Relaxed crystal structures

Pd2Tl2In (P-3m1), relaxed in r2SCAN:
{"group": "P-3m1", "cell": {"a": 4.66, "c": 5.719}, "sites": [["Pd", "2d", "1/3", "2/3", 0.1324], ["In", "1a", 0, 0, 0], ["Tl", "2d", "1/3", "2/3", 0.6395]]}

Pd2TlPb3 (Fmm2), relaxed in r2SCAN:
{"group": "Fmm2", "cell": {"a": 5.884, "b": 9.798, "c": 9.696}, "sites": [["Pd", "8b", 0.25, 0.25, 0.25], ["Pb", "8c", 0, 0.1631, -0.0001], ["Tl", "4a", 0, 0, 0.3335], ["Pb", "4a", 0, 0, 0.6613]]}
